Relaxed surfaces of SrS13Th13Ru (P4/mmm)

Miller indices refer to the conventional cell with roughly a = 4.0 Å, c = 40.1 Å. A slab's termination, or an adsorbate's site, needn't be the most stable one. Unless it was free, the lattice is the bulk crystal's, which may come from another functional.

A (001) slab with SSr beyond the crystal's formula (RuS14Sr2Th13), relaxed in r2SCAN+rVV10:
30
Lattice="4.0426 0 0 0 4.0426 0 0 0 55.8394" pbc="T T F"
Sr 0 0 7.799
S 2.021 2.021 7.797
S 0 0 10.656
Th 2.021 2.021 10.792
Th 0 0 13.543
S 2.021 2.021 13.63
S 0 0 16.41
Th 2.021 2.021 16.466
Th 0 0 19.278
S 2.021 2.021 19.305
Th 2.021 2.021 22.144
S 0 0 22.158
S 2.021 2.021 25.005
Th 0 0 25.063
Ru 0 0 27.92
Th 2.021 2.021 27.92
Th 0 0 30.777
S 2.021 2.021 30.834
S 0 0 33.681
Th 2.021 2.021 33.696
S 2.021 2.021 36.534
Th 0 0 36.561
S 0 0 39.43
Th 2.021 2.021 39.373
S 2.021 2.021 42.209
Th 0 0 42.296
Th 2.021 2.021 45.047
S 0 0 45.183
Sr 0 0 48.041
S 2.021 2.021 48.042

A (001) slab with RuS2Th3 beyond the crystal's formula (Ru2S15SrTh16), relaxed in r2SCAN+rVV10:
34
Lattice="4.0426 0 0 0 4.0426 0 0 0 61.6697" pbc="T T F"
S 2.021 2.021 7.577
Th 0 0 7.893
Ru 0 0 10.522
Th 2.021 2.021 10.659
Th 0 0 13.618
S 2.021 2.021 13.605
S 0 0 16.497
Th 2.021 2.021 16.478
S 2.021 2.021 19.331
Th 0 0 19.361
S 0 0 22.221
Th 2.021 2.021 22.183
S 2.021 2.021 25.025
Th 0 0 25.081
Th 2.021 2.021 27.861
S 0 0 27.955
Sr 0 0 30.835
S 2.021 2.021 30.835
S 0 0 33.715
Th 2.021 2.021 33.809
Th 0 0 36.588
S 2.021 2.021 36.645
S 0 0 39.449
Th 2.021 2.021 39.487
Th 0 0 42.309
S 2.021 2.021 42.339
S 0 0 45.173
Th 2.021 2.021 45.192
Th 0 0 48.052
S 2.021 2.021 48.065
Th 2.021 2.021 51.01
Ru 0 0 51.147
Th 0 0 53.776
S 2.021 2.021 54.093
